Relaxed structures from a DFT study of Al(CH3CH(CH2)CH3)3 adsorbed on Al/Co-terminated CoAl(110) precovered with 3.8 CO per nm²

They can include metastable forms and reference structures, such as a clean host or a free molecule. Learned potentials proposed many of the starting structures, and made any amorphous part.

A slab (Al56C6Co56O6), relaxed in rev-vdW-DF2 with the first 56 atoms held:
124
Lattice="13.9062 0 0 -4.6354 11.472 0 0 0 22.5" pbc="T T F"
Al 0 0 6
Al 6.953 0 6
Co 4.635 0.819 6
Co 11.589 0.819 6
Al 2.318 1.639 6
Al 9.271 1.639 6
Co 0 2.458 6
Co 6.953 2.458 6
Al 4.635 3.278 6
Al 11.589 3.278 6
Co 2.318 4.097 6
Co 9.271 4.097 6
Al 0 4.917 6
Al 6.953 4.917 6
Co -2.318 5.736 6
Co 4.635 5.736 6
Al 2.318 6.555 6
Al 9.271 6.555 6
Co 0 7.375 6
Co 6.953 7.375 6
Al -2.318 8.194 6
Al 4.635 8.194 6
Co 2.318 9.014 6
Co 9.271 9.014 6
Al 0 9.833 6
Al 6.953 9.833 6
Co -2.318 10.653 6
Co 4.635 10.653 6
Al 3.477 0 8.007
Al 10.43 0 8.007
Co 1.159 0.819 8.007
Co 8.112 0.819 8.007
Al 5.794 1.639 8.007
Al 12.747 1.639 8.007
Co 3.477 2.458 8.007
Co 10.43 2.458 8.007
Al 1.159 3.278 8.007
Al 8.112 3.278 8.007
Co -1.159 4.097 8.007
Co 5.794 4.097 8.007
Al 3.477 4.917 8.007
Al 10.43 4.917 8.007
Co 1.159 5.736 8.007
Co 8.112 5.736 8.007
Al -1.159 6.555 8.007
Al 5.794 6.555 8.007
Co 3.477 7.375 8.007
Co 10.43 7.375 8.007
Al 1.159 8.194 8.007
Al 8.112 8.194 8.007
Co -1.159 9.014 8.007
Co 5.794 9.014 8.007
Al -3.477 9.833 8.007
Al 3.477 9.833 8.007
Co 1.159 10.653 8.007
Co 8.112 10.653 8.007
Al 0 0 10.002
Al 6.953 0 10.002
Co 4.623 0.841 10.015
Co 11.576 0.841 10.015
Al 2.309 1.632 10.017
Al 9.262 1.632 10.017
Co -0.007 2.461 9.986
Co 6.946 2.461 9.986
Al 4.639 3.279 10.013
Al 11.592 3.279 10.013
Co 2.316 4.1 10.027
Co 9.269 4.1 10.027
Al -0.004 4.912 10.009
Al 6.949 4.912 10.009
Co -2.318 5.736 9.983
Co 4.635 5.736 9.983
Al 2.322 6.559 10.009
Al 9.275 6.559 10.009
Co 0.002 7.372 10.027
Co 6.955 7.372 10.027
Al -2.321 8.193 10.012
Al 4.632 8.193 10.012
Co 2.324 9.011 9.986
Co 9.277 9.011 9.986
Al 0.009 9.839 10.017
Al 6.962 9.839 10.017
Co -2.305 10.631 10.015
Co 4.648 10.631 10.015
Co 1.137 0.8 11.929
Co 8.09 0.8 11.929
Co -1.161 4.094 11.934
Co 5.792 4.094 11.934
Co 3.478 7.377 11.934
Co 10.431 7.377 11.934
Co 1.18 10.672 11.93
Co 8.133 10.672 11.93
Al 3.477 -0.001 12.071
Al 10.43 -0.001 12.07
Al 5.808 1.624 12.123
Al 12.761 1.624 12.123
Co 3.475 2.469 12.08
Co 10.428 2.469 12.08
Al 1.141 3.254 12.054
Al 8.094 3.254 12.054
Al 3.487 4.927 12.057
Al 10.44 4.927 12.057
Co 1.159 5.736 12.073
Co 8.113 5.737 12.073
Al -1.169 6.544 12.057
Al 5.784 6.544 12.057
Al 1.176 8.218 12.055
Al 8.129 8.219 12.055
Co -1.16 9.001 12.08
Co 5.793 9.001 12.08
Al -3.491 9.848 12.122
Al 3.462 9.848 12.122
C 3.431 2.486 13.815
C 10.383 2.485 13.815
C 1.161 5.738 13.807
C 8.117 5.74 13.807
C -1.128 8.972 13.815
C 5.824 8.972 13.815
O 3.396 2.497 14.975
O 10.348 2.494 14.975
O 1.163 5.739 14.968
O 8.12 5.742 14.968
O -1.104 8.952 14.975
O 5.848 8.952 14.975

A slab (Al56C6Co56O6), relaxed in rev-vdW-DF2 with the first 56 atoms held:
124
Lattice="13.9062 0 0 -4.6354 11.472 0 0 0 22.5" pbc="T T F"
Al 0 0 6
Al 6.953 0 6
Co 4.635 0.819 6
Co 11.589 0.819 6
Al 2.318 1.639 6
Al 9.271 1.639 6
Co 0 2.458 6
Co 6.953 2.458 6
Al 4.635 3.278 6
Al 11.589 3.278 6
Co 2.318 4.097 6
Co 9.271 4.097 6
Al 0 4.917 6
Al 6.953 4.917 6
Co -2.318 5.736 6
Co 4.635 5.736 6
Al 2.318 6.555 6
Al 9.271 6.555 6
Co 0 7.375 6
Co 6.953 7.375 6
Al -2.318 8.194 6
Al 4.635 8.194 6
Co 2.318 9.014 6
Co 9.271 9.014 6
Al 0 9.833 6
Al 6.953 9.833 6
Co -2.318 10.653 6
Co 4.635 10.653 6
Al 3.477 0 8.007
Al 10.43 0 8.007
Co 1.159 0.819 8.007
Co 8.112 0.819 8.007
Al 5.794 1.639 8.007
Al 12.747 1.639 8.007
Co 3.477 2.458 8.007
Co 10.43 2.458 8.007
Al 1.159 3.278 8.007
Al 8.112 3.278 8.007
Co -1.159 4.097 8.007
Co 5.794 4.097 8.007
Al 3.477 4.917 8.007
Al 10.43 4.917 8.007
Co 1.159 5.736 8.007
Co 8.112 5.736 8.007
Al -1.159 6.555 8.007
Al 5.794 6.555 8.007
Co 3.477 7.375 8.007
Co 10.43 7.375 8.007
Al 1.159 8.194 8.007
Al 8.112 8.194 8.007
Co -1.159 9.014 8.007
Co 5.794 9.014 8.007
Al -3.477 9.833 8.007
Al 3.477 9.833 8.007
Co 1.159 10.653 8.007
Co 8.112 10.653 8.007
Al 0.008 0.006 10.006
Co 4.62 0.839 10.016
Co 11.59 0.824 10.029
Al 2.316 1.634 10.013
Al 9.263 1.632 10.013
Co 0 2.462 9.981
Co 6.947 2.458 9.988
Al 4.638 3.275 10.012
Al 11.592 3.286 10.009
Co 2.318 4.097 10.023
Co 9.271 4.097 10.032
Al -0.003 4.92 10.012
Al 6.949 4.908 10.009
Co -2.311 5.736 9.988
Co 4.636 5.732 9.981
Al 2.32 6.56 10.013
Al 9.279 6.562 10.013
Co 0.016 7.356 10.016
Co 6.952 7.37 10.029
Al -2.312 8.198 10.003
Al 4.627 8.188 10.006
Co 2.323 9.007 9.991
Co 9.261 9.039 10.013
Al 0 9.833 10.004
Al 6.953 9.833 10.026
Co 4.645 10.628 10.013
Co -2.323 10.66 9.991
Al 2.312 11.469 10.003
Co 1.16 0.816 11.931
Co 8.095 0.806 11.926
Co -1.155 4.11 11.934
Co 5.791 4.084 11.934
Co 3.476 7.378 11.931
Co 10.447 7.389 11.926
Co -1.156 9.014 11.927
Co 1.156 10.652 11.926
Al 5.802 1.607 12.115
Al 12.758 1.667 12.051
Co 3.469 2.462 12.078
Co 10.435 2.466 12.075
Al 1.147 3.27 12.055
Al 8.096 3.253 12.057
Al 3.488 4.924 12.054
Al 10.446 4.941 12.057
Co 1.167 5.732 12.078
Co 8.107 5.729 12.075
Al 5.784 6.527 12.052
Al -1.167 6.587 12.114
Al 1.144 8.224 12.111
Al 8.134 8.197 12.054
Co 5.768 8.98 12.075
Al -3.438 9.813 12.107
Al 3.438 9.854 12.107
Co 8.138 10.687 12.075
Al -1.144 11.442 12.111
Al 5.772 11.469 12.054
C 3.45 2.485 13.812
C 10.417 2.472 13.809
C 1.186 5.711 13.812
C 8.126 5.722 13.809
C 5.652 8.855 13.806
C 8.251 10.811 13.806
O 3.435 2.503 14.973
O 10.407 2.474 14.97
O 1.203 5.694 14.973
O 8.139 5.72 14.97
O 5.602 8.784 14.963
O 8.305 10.883 14.964

A slab (Al56C6Co56O6), relaxed in rev-vdW-DF2 with the first 56 atoms held:
124
Lattice="13.9062 0 0 -4.6354 11.472 0 0 0 22.5" pbc="T T F"
Al 0 0 6
Al 6.953 0 6
Co 4.635 0.819 6
Co 11.589 0.819 6
Al 2.318 1.639 6
Al 9.271 1.639 6
Co 0 2.458 6
Co 6.953 2.458 6
Al 4.635 3.278 6
Al 11.589 3.278 6
Co 2.318 4.097 6
Co 9.271 4.097 6
Al 0 4.917 6
Al 6.953 4.917 6
Co -2.318 5.736 6
Co 4.635 5.736 6
Al 2.318 6.555 6
Al 9.271 6.555 6
Co 0 7.375 6
Co 6.953 7.375 6
Al -2.318 8.194 6
Al 4.635 8.194 6
Co 2.318 9.014 6
Co 9.271 9.014 6
Al 0 9.833 6
Al 6.953 9.833 6
Co -2.318 10.653 6
Co 4.635 10.653 6
Al 3.477 0 8.007
Al 10.43 0 8.007
Co 1.159 0.819 8.007
Co 8.112 0.819 8.007
Al 5.794 1.639 8.007
Al 12.747 1.639 8.007
Co 3.477 2.458 8.007
Co 10.43 2.458 8.007
Al 1.159 3.278 8.007
Al 8.112 3.278 8.007
Co -1.159 4.097 8.007
Co 5.794 4.097 8.007
Al 3.477 4.917 8.007
Al 10.43 4.917 8.007
Co 1.159 5.736 8.007
Co 8.112 5.736 8.007
Al -1.159 6.555 8.007
Al 5.794 6.555 8.007
Co 3.477 7.375 8.007
Co 10.43 7.375 8.007
Al 1.159 8.194 8.007
Al 8.112 8.194 8.007
Co -1.159 9.014 8.007
Co 5.794 9.014 8.007
Al -3.477 9.833 8.007
Al 3.477 9.833 8.007
Co 1.159 10.653 8.007
Co 8.112 10.653 8.007
Al 6.949 -0.001 10.007
Co 4.636 0.817 9.982
Co 11.594 0.82 9.986
Al 2.32 1.64 10.011
Al 9.281 1.648 10.015
Co 0.013 2.435 10.013
Co 6.954 2.457 10.029
Al 4.631 3.275 10.012
Al 11.589 3.28 10.003
Co 2.303 4.115 10.015
Co 9.277 4.097 9.986
Al -0.011 4.911 10.018
Al 6.964 4.923 10.018
Co 4.65 5.718 10.015
Co 11.582 5.736 9.986
Al 2.322 6.559 10.011
Al 9.27 6.553 10.003
Co 0 7.377 10.029
Co 6.941 7.399 10.013
Al -2.328 8.186 10.015
Al 4.633 8.193 10.011
Co 2.317 9.016 9.982
Co 9.265 9.013 9.987
Al 0.004 9.835 10.007
Al 6.957 9.838 10.014
Co -2.315 10.647 10.028
Co 4.633 10.658 10.028
Al 9.267 11.468 10.014
Co 3.469 2.459 11.928
Co 10.455 2.479 11.939
Co -1.185 4.08 11.929
Co 8.139 5.753 11.929
Co 3.485 7.374 11.928
Co 10.405 7.354 11.939
Co 1.159 10.653 11.932
Co 8.112 10.653 11.934
Al 3.488 0.007 12.056
Al 10.445 0.029 12.055
Co 1.163 0.802 12.082
Co 8.104 0.822 12.071
Al 5.778 1.631 12.056
Al 12.735 1.652 12.119
Al 1.139 3.275 12.073
Al 8.142 3.3 12.053
Co 5.795 4.089 12.088
Al 3.477 4.917 12.071
Co 1.159 5.745 12.088
Al -1.189 6.533 12.053
Al 5.814 6.559 12.073
Al 1.175 8.202 12.055
Al 8.124 8.182 12.119
Co -1.151 9.011 12.071
Co 5.79 9.031 12.082
Al -3.492 9.804 12.056
Al 3.465 9.827 12.056
Al 10.43 4.917 12.164
C 1.181 0.757 13.816
C 8.107 0.823 13.804
C 5.833 4.032 13.822
C 1.125 5.805 13.822
C -1.152 9.013 13.804
C 5.771 9.077 13.816
O 1.194 0.725 14.976
O 8.109 0.824 14.966
O 5.858 3.995 14.982
O 1.101 5.845 14.982
O -1.154 9.013 14.966
O 5.757 9.109 14.976

A slab (Al56C6Co56O6), relaxed in rev-vdW-DF2 with the first 56 atoms held:
124
Lattice="13.9062 0 0 -4.6354 11.472 0 0 0 22.5" pbc="T T F"
Al 0 0 6
Al 6.953 0 6
Co 4.635 0.819 6
Co 11.589 0.819 6
Al 2.318 1.639 6
Al 9.271 1.639 6
Co 0 2.458 6
Co 6.953 2.458 6
Al 4.635 3.278 6
Al 11.589 3.278 6
Co 2.318 4.097 6
Co 9.271 4.097 6
Al 0 4.917 6
Al 6.953 4.917 6
Co -2.318 5.736 6
Co 4.635 5.736 6
Al 2.318 6.555 6
Al 9.271 6.555 6
Co 0 7.375 6
Co 6.953 7.375 6
Al -2.318 8.194 6
Al 4.635 8.194 6
Co 2.318 9.014 6
Co 9.271 9.014 6
Al 0 9.833 6
Al 6.953 9.833 6
Co -2.318 10.653 6
Co 4.635 10.653 6
Al 3.477 0 8.007
Al 10.43 0 8.007
Co 1.159 0.819 8.007
Co 8.112 0.819 8.007
Al 5.794 1.639 8.007
Al 12.747 1.639 8.007
Co 3.477 2.458 8.007
Co 10.43 2.458 8.007
Al 1.159 3.278 8.007
Al 8.112 3.278 8.007
Co -1.159 4.097 8.007
Co 5.794 4.097 8.007
Al 3.477 4.917 8.007
Al 10.43 4.917 8.007
Co 1.159 5.736 8.007
Co 8.112 5.736 8.007
Al -1.159 6.555 8.007
Al 5.794 6.555 8.007
Co 3.477 7.375 8.007
Co 10.43 7.375 8.007
Al 1.159 8.194 8.007
Al 8.112 8.194 8.007
Co -1.159 9.014 8.007
Co 5.794 9.014 8.007
Al -3.477 9.833 8.007
Al 3.477 9.833 8.007
Co 1.159 10.653 8.007
Co 8.112 10.653 8.007
Al 0.01 0.012 10.01
Al 6.95 0.002 10.003
Co 4.64 0.814 9.99
Co 11.587 0.821 10.031
Al 2.325 1.643 10.003
Al 9.26 1.63 10.016
Co 0.002 2.468 9.987
Co 6.947 2.458 9.988
Al 4.63 3.27 10.006
Al 11.594 3.282 10.009
Co 2.302 4.121 10.014
Co 9.273 4.097 10.032
Al -0.001 4.916 10.012
Al 6.946 4.906 10.015
Co -2.316 5.736 9.982
Co 4.63 5.732 9.987
Al 2.322 6.557 10.014
Al 9.275 6.56 10.008
Co 0 7.379 10.024
Co 6.953 7.369 10.028
Al -2.32 8.194 10.009
Al 4.628 8.184 10.006
Co 2.325 9.012 9.985
Co 9.26 9.038 10.012
Al 0.008 9.842 10.018
Al 6.951 9.832 10.026
Co -2.303 10.635 10.015
Co 4.644 10.624 10.011
Co 1.184 0.835 11.924
Co 8.081 0.804 11.93
Co 3.478 2.457 11.929
Co -1.15 4.103 11.934
Co 5.773 4.074 11.936
Co 3.48 7.371 11.931
Co 10.428 7.38 11.927
Co 1.176 10.673 11.937
Al 12.773 1.663 12.048
Al 5.782 6.511 12.05
Al 3.485 0.03 12.112
Co 10.436 2.459 12.076
Al 1.186 3.264 12.117
Al 8.086 3.255 12.055
Al 3.482 4.889 12.115
Al 10.446 4.926 12.058
Co 8.12 5.736 12.076
Co 1.15 5.753 12.077
Al -1.172 6.554 12.053
Al 1.179 8.22 12.053
Al 8.12 8.197 12.055
Co -1.155 9.012 12.081
Co 5.767 8.971 12.074
Al -3.462 9.842 12.067
Al 3.451 9.852 12.111
Co 8.129 10.679 12.079
Al 5.764 11.466 12.054
Al 5.777 1.636 12.157
C 10.425 2.465 13.81
C 8.124 5.721 13.81
C 1.127 5.777 13.811
C 5.644 8.832 13.803
C -1.107 8.976 13.815
C 8.234 10.838 13.809
O 10.417 2.468 14.971
O 8.123 5.71 14.971
O 1.109 5.798 14.971
O 5.586 8.749 14.959
O -1.075 8.951 14.975
O 8.286 10.933 14.965

A slab (Al57C18Co56H27O6), relaxed in rev-vdW-DF2 with the first 56 atoms held:
164
Lattice="13.9062 0 0 -4.6354 11.472 0 0 0 27.5" pbc="T T F"
Al 0 0 6
Al 6.953 0 6
Co 4.635 0.819 6
Co 11.589 0.819 6
Al 2.318 1.639 6
Al 9.271 1.639 6
Co 0 2.458 6
Co 6.953 2.458 6
Al 4.635 3.278 6
Al 11.589 3.278 6
Co 2.318 4.097 6
Co 9.271 4.097 6
Al 0 4.917 6
Al 6.953 4.917 6
Co -2.318 5.736 6
Co 4.635 5.736 6
Al 2.318 6.555 6
Al 9.271 6.555 6
Co 0 7.375 6
Co 6.953 7.375 6
Al -2.318 8.194 6
Al 4.635 8.194 6
Co 2.318 9.014 6
Co 9.271 9.014 6
Al 0 9.833 6
Al 6.953 9.833 6
Co -2.318 10.653 6
Co 4.635 10.653 6
Al 3.477 0 8.007
Al 10.43 0 8.007
Co 1.159 0.819 8.007
Co 8.112 0.819 8.007
Al 5.794 1.639 8.007
Al 12.747 1.639 8.007
Co 3.477 2.458 8.007
Co 10.43 2.458 8.007
Al 1.159 3.278 8.007
Al 8.112 3.278 8.007
Co -1.159 4.097 8.007
Co 5.794 4.097 8.007
Al 3.477 4.917 8.007
Al 10.43 4.917 8.007
Co 1.159 5.736 8.007
Co 8.112 5.736 8.007
Al -1.159 6.555 8.007
Al 5.794 6.555 8.007
Co 3.477 7.375 8.007
Co 10.43 7.375 8.007
Al 1.159 8.194 8.007
Al 8.112 8.194 8.007
Co -1.159 9.014 8.007
Co 5.794 9.014 8.007
Al -3.477 9.833 8.007
Al 3.477 9.833 8.007
Co 1.159 10.653 8.007
Co 8.112 10.653 8.007
Al 0.011 0.018 9.99
Co 4.628 0.836 10.009
Co 11.589 0.825 10.028
Al 2.319 1.638 10.003
Al 9.257 1.63 10.005
Co 0.006 2.482 10.018
Co 6.946 2.454 9.979
Al 4.64 3.28 10.014
Al 11.587 3.292 10.014
Co 2.325 4.077 10.031
Co 9.258 4.096 10.028
Al 0.004 4.918 10.019
Al 6.935 4.91 10.003
Co 4.629 5.743 9.987
Co 11.573 5.759 10.019
Al 2.302 6.538 10.041
Al 9.261 6.558 10.015
Co 0.01 7.363 9.999
Co 6.944 7.372 10.035
Al -2.307 8.206 9.998
Al 4.629 8.191 10.024
Co 2.325 9 9.991
Co 9.275 9.022 10.024
Al 0.015 9.835 10
Al 6.959 9.836 10.012
Co 4.651 10.629 10.01
Co -2.313 10.66 9.975
Al 2.311 11.462 10.008
Co 1.155 0.84 11.92
Co 8.093 0.789 11.925
Co 5.792 4.091 11.935
Co -1.134 9.028 11.917
Al 10.411 0.01 12.037
Al 12.743 1.677 12.022
Al 8.076 3.239 12.036
Co -1.203 4.147 11.977
Al 10.408 4.931 12.038
Co 1.057 5.704 12.047
Al -1.179 6.607 12.041
Co 3.46 7.371 11.992
Al 8.115 8.196 12.03
Al -3.424 9.86 12.017
Co 1.161 10.639 11.958
Al 5.8 1.618 12.11
Co 3.455 2.431 12.056
Co 10.4 2.454 12.076
Al 1.181 3.3 12.139
Al 3.49 4.944 12.067
Co 8.066 5.717 12.076
Al 5.744 6.56 12.079
Co 10.428 7.418 12.075
Al 1.168 8.181 12.088
Co 5.838 9.035 12.09
Al 3.46 9.816 12.081
Co 8.177 10.698 12.058
Al -1.135 11.441 12.063
C 3.201 2.098 13.731
C 8.544 10.865 13.747
C 10.248 2.411 13.798
H -1.309 3.966 13.809
C 7.991 5.584 13.804
C 10.502 7.62 13.798
C 5.97 9.255 13.808
C 0.84 4.572 13.888
H 0.978 5.681 13.998
H 1.311 10.207 14.036
Al 3.084 7.464 14.337
H 1.692 4.149 14.449
C -0.485 4.177 14.577
H 0.08 2.067 14.736
H 0.519 7.946 14.829
O 3.013 1.865 14.861
H -1.124 6.244 14.91
O 8.767 10.947 14.887
O 10.15 2.398 14.959
H 3.878 4.367 14.983
O 7.973 5.512 14.965
O 10.526 7.759 14.953
O 6.076 9.443 14.951
C 1.383 9.9 15.13
H 3.542 10.287 15.148
C 1.477 8.371 15.187
H 5.443 6.907 15.272
H -0.789 9.992 15.307
C -0.317 2.88 15.365
H 5.585 4.445 15.465
C -1.043 5.292 15.46
H 7.186 0.209 15.619
H 4.672 0.044 15.733
C 4.44 6.957 15.729
C 2.626 10.585 15.688
H 12.641 2.547 15.807
H 11.864 5.039 15.845
C 0.106 10.419 15.79
C 4.554 4.448 15.852
H 0.41 3.038 16.178
H -0.374 5.461 16.319
H 1.546 8.073 16.253
H 4.445 7.872 16.355
H 4.411 3.546 16.466
H 2.084 5.54 16.495
C 4.253 5.726 16.627
H 2.774 10.318 16.748
H 0.081 10.13 16.854
C 2.865 5.659 17.267
H 4.991 5.796 17.45
H 2.635 6.572 17.837
H 2.784 4.801 17.953

A slab (Al57C18Co56H27O6), relaxed in rev-vdW-DF2 with the first 56 atoms held:
164
Lattice="13.9062 0 0 -4.6354 11.472 0 0 0 27.5" pbc="T T F"
Al 0 0 6
Al 6.953 0 6
Co 4.635 0.819 6
Co 11.589 0.819 6
Al 2.318 1.639 6
Al 9.271 1.639 6
Co 0 2.458 6
Co 6.953 2.458 6
Al 4.635 3.278 6
Al 11.589 3.278 6
Co 2.318 4.097 6
Co 9.271 4.097 6
Al 0 4.917 6
Al 6.953 4.917 6
Co -2.318 5.736 6
Co 4.635 5.736 6
Al 2.318 6.555 6
Al 9.271 6.555 6
Co 0 7.375 6
Co 6.953 7.375 6
Al -2.318 8.194 6
Al 4.635 8.194 6
Co 2.318 9.014 6
Co 9.271 9.014 6
Al 0 9.833 6
Al 6.953 9.833 6
Co -2.318 10.653 6
Co 4.635 10.653 6
Al 3.477 0 8.007
Al 10.43 0 8.007
Co 1.159 0.819 8.007
Co 8.112 0.819 8.007
Al 5.794 1.639 8.007
Al 12.747 1.639 8.007
Co 3.477 2.458 8.007
Co 10.43 2.458 8.007
Al 1.159 3.278 8.007
Al 8.112 3.278 8.007
Co -1.159 4.097 8.007
Co 5.794 4.097 8.007
Al 3.477 4.917 8.007
Al 10.43 4.917 8.007
Co 1.159 5.736 8.007
Co 8.112 5.736 8.007
Al -1.159 6.555 8.007
Al 5.794 6.555 8.007
Co 3.477 7.375 8.007
Co 10.43 7.375 8.007
Al 1.159 8.194 8.007
Al 8.112 8.194 8.007
Co -1.159 9.014 8.007
Co 5.794 9.014 8.007
Al -3.477 9.833 8.007
Al 3.477 9.833 8.007
Co 1.159 10.653 8.007
Co 8.112 10.653 8.007
Al 0.008 0.002 10.047
Al 6.952 -0.001 10.002
Co 4.626 0.824 9.988
Co 11.589 0.815 9.99
Al 2.304 1.629 10.034
Al 9.281 1.641 10.014
Co -0.011 2.461 10.02
Co 6.956 2.462 10.026
Al 4.633 3.269 10.011
Al 11.582 3.275 10.021
Co 2.326 4.087 9.976
Co 9.277 4.095 9.981
Al -0.002 4.924 9.996
Al 6.965 4.923 10.001
Co -2.312 5.723 10.02
Co 4.638 5.73 10.023
Al 2.315 6.542 9.986
Al 9.274 6.558 10.004
Co -0.011 7.392 9.995
Co 6.94 7.399 10.004
Al -2.328 8.191 10.027
Al 4.633 8.193 10.014
Co 2.332 8.992 10
Co 9.274 9.016 10.004
Al 0.005 9.841 9.989
Al 6.961 9.844 10.021
Co -2.324 10.647 10.04
Co 4.638 10.657 10.037
Co 10.428 2.455 11.949
Co 1.163 5.74 11.906
Co 8.125 5.748 11.916
Co 1.16 10.65 11.913
Al 3.477 0.011 12.037
Al 5.786 1.633 12.032
Co 3.482 2.456 11.98
Al 1.168 3.307 11.982
Al 8.142 3.292 12.045
Al 3.481 4.886 12.029
Al 5.813 6.555 12.032
Co 10.418 7.349 11.979
Al 1.174 8.18 12
Al 3.456 9.83 12.048
Co 8.141 10.656 11.984
Al 10.454 0 12.1
Co 1.161 0.817 12.131
Co 8.102 0.812 12.08
Al 12.722 1.625 12.063
Co -1.118 4.119 12.082
Co 5.82 4.109 12.071
Al 10.427 4.906 12.1
Al -1.167 6.581 12.055
Co 3.433 7.321 12.069
Al 8.107 8.205 12.063
Co -1.079 9.05 12.063
Co 5.762 9.009 12.073
Al -3.466 9.794 12.129
H 1.551 1.744 13.542
C -0.518 9.269 13.69
C 7.873 0.878 13.793
C 5.956 4.2 13.793
C -0.838 4.3 13.781
C 3.16 7.054 13.767
H 10.214 7.643 13.77
C 5.633 8.937 13.8
H 3.611 2.369 14.053
Al 9.181 10.979 14.335
C 1.138 1.141 14.46
H 11.748 2.146 14.599
H 10.426 0.068 14.818
H 7.912 8.021 14.768
O -0.138 9.398 14.79
O 7.691 0.936 14.942
H 0.464 1.921 14.867
O -0.632 4.42 14.922
O 2.998 6.885 14.906
C 10.091 7.897 14.905
O 6.046 4.266 14.952
O 5.503 8.845 14.952
H 2.985 0.159 15.052
C 3.32 2.271 15.136
H 8.532 6.372 15.056
C -3.608 9.393 15.081
H -2.537 9.626 15.055
C 2.411 1.061 15.333
H -1.741 7.288 15.267
C 8.69 7.438 15.284
H 2.819 3.21 15.423
H 10.971 5.969 15.432
C 11.243 1.906 15.55
H 10.29 2.461 15.565
C -2.758 7.043 15.603
C 11.025 0.405 15.693
H 4.265 2.187 15.695
C 7.705 11.102 15.709
H 7.497 10.044 15.947
H 9.981 9.621 16.122
H 11.875 2.294 16.366
H 8.531 7.587 16.366
H 12.946 0.008 16.562
H -2.798 7.223 16.69
C 2.035 0.944 16.816
H 1.435 0.046 17.016
C 10.204 0.105 16.955
H 9.249 0.65 16.956
H 5.354 10.503 17.043
H 1.451 1.823 17.133
H 2.939 0.892 17.441
H 10.773 0.41 17.849

A slab (Al57C18Co56H27O6), relaxed in rev-vdW-DF2 with the first 56 atoms held:
164
Lattice="13.9062 0 0 -4.6354 11.472 0 0 0 27.5" pbc="T T F"
Al 0 0 6
Al 6.953 0 6
Co 4.635 0.819 6
Co 11.589 0.819 6
Al 2.318 1.639 6
Al 9.271 1.639 6
Co 0 2.458 6
Co 6.953 2.458 6
Al 4.635 3.278 6
Al 11.589 3.278 6
Co 2.318 4.097 6
Co 9.271 4.097 6
Al 0 4.917 6
Al 6.953 4.917 6
Co -2.318 5.736 6
Co 4.635 5.736 6
Al 2.318 6.555 6
Al 9.271 6.555 6
Co 0 7.375 6
Co 6.953 7.375 6
Al -2.318 8.194 6
Al 4.635 8.194 6
Co 2.318 9.014 6
Co 9.271 9.014 6
Al 0 9.833 6
Al 6.953 9.833 6
Co -2.318 10.653 6
Co 4.635 10.653 6
Al 3.477 0 8.007
Al 10.43 0 8.007
Co 1.159 0.819 8.007
Co 8.112 0.819 8.007
Al 5.794 1.639 8.007
Al 12.747 1.639 8.007
Co 3.477 2.458 8.007
Co 10.43 2.458 8.007
Al 1.159 3.278 8.007
Al 8.112 3.278 8.007
Co -1.159 4.097 8.007
Co 5.794 4.097 8.007
Al 3.477 4.917 8.007
Al 10.43 4.917 8.007
Co 1.159 5.736 8.007
Co 8.112 5.736 8.007
Al -1.159 6.555 8.007
Al 5.794 6.555 8.007
Co 3.477 7.375 8.007
Co 10.43 7.375 8.007
Al 1.159 8.194 8.007
Al 8.112 8.194 8.007
Co -1.159 9.014 8.007
Co 5.794 9.014 8.007
Al -3.477 9.833 8.007
Al 3.477 9.833 8.007
Co 1.159 10.653 8.007
Co 8.112 10.653 8.007
Al 0.001 0.016 10.011
Co 4.649 0.811 9.991
Co 11.586 0.819 10.034
Al 9.26 1.629 10.001
Al 2.342 1.651 10.002
Co 0.019 2.462 10.036
Co 6.95 2.451 9.976
Al 4.642 3.277 9.994
Al 11.596 3.291 10.023
Co 2.316 4.101 10.003
Co 9.263 4.095 10.023
Al 0.005 4.924 10.029
Al 6.935 4.906 10.009
Co 4.62 5.741 9.992
Co -2.325 5.763 10.019
Al 9.265 6.559 10.011
Co 0.008 7.365 9.99
Co 6.945 7.364 10.033
Al -2.31 8.215 9.992
Al 4.622 8.18 10.021
Co 2.318 9.003 9.998
Co 9.268 9.027 10.025
Al 0.01 9.834 9.999
Al 6.952 9.829 10.011
Co 4.652 10.621 10.009
Co -2.327 10.687 9.996
Al 2.316 11.464 10.009
Al 2.296 6.537 10.052
Co 8.105 0.8 11.919
Co 3.519 2.488 11.915
Co 5.764 4.075 11.936
Co -1.154 9.043 11.903
Al 12.739 1.667 12.036
Al 8.061 3.258 12.027
Co -1.175 4.141 12.004
Al 10.424 4.925 12.014
Al -1.168 6.614 12.04
Co 3.44 7.367 12.008
Al 8.107 8.19 12.029
Al -3.451 9.876 12.012
Co 1.162 10.642 11.974
Al 5.77 11.459 12.046
Al 3.52 0.002 12.054
Co 1.204 0.873 12.075
Al 5.799 1.629 12.129
Co 10.388 2.44 12.075
Al 1.208 3.298 12.071
Al 3.475 4.938 12.105
Co 1.043 5.674 12.114
Co 8.103 5.731 12.069
Al 5.752 6.52 12.069
Co 10.443 7.436 12.067
Al 1.139 8.176 12.065
Co 5.795 8.985 12.086
Al 3.459 9.822 12.064
Co 8.12 10.668 12.068
C 1.574 0.927 13.769
C 10.133 2.343 13.783
H -1.518 4.15 13.784
C 8.28 5.599 13.79
C 10.553 7.765 13.769
C 5.732 8.857 13.815
H 1.348 10.323 13.816
C 8.181 10.721 13.807
C 0.702 4.519 13.897
H 1.272 3.581 14.122
Al 2.698 7.247 14.288
H 1.297 5.222 14.509
C -0.686 4.349 14.551
H 5.512 5.223 14.611
H 3.47 3.693 14.747
H -1.02 6.512 14.667
O 1.797 0.952 14.914
O 9.957 2.283 14.934
O 8.47 5.518 14.935
O 10.587 7.998 14.91
H 0.338 8.208 14.882
H -0.557 2.195 14.96
O 5.708 8.78 14.978
C 1.38 10.088 14.95
H 3.56 10.287 15.015
O 8.218 10.761 14.968
C 1.357 8.573 15.117
H -0.782 10.333 15.097
H 7.317 0.338 15.292
H 4.772 0.375 15.339
C -1.112 5.61 15.294
C -0.735 3.142 15.492
C 2.66 10.724 15.476
C 0.137 10.761 15.528
H -2.151 5.545 15.647
C 5.541 5.254 15.718
C 3.533 3.758 15.85
H 12.197 3.07 15.993
H 6.205 4.438 16.043
H 6 6.207 16.019
C 3.244 6.299 15.979
H 4.16 2.914 16.179
H -0.458 5.759 16.171
H 1.496 8.362 16.197
H 0.046 3.239 16.264
H 2.524 3.606 16.264
C 4.137 5.092 16.286
H 2.266 6.167 16.486
H 3.681 7.191 16.48
H 0.097 10.605 16.619
H 2.741 10.559 16.564
H 4.239 5.045 17.389
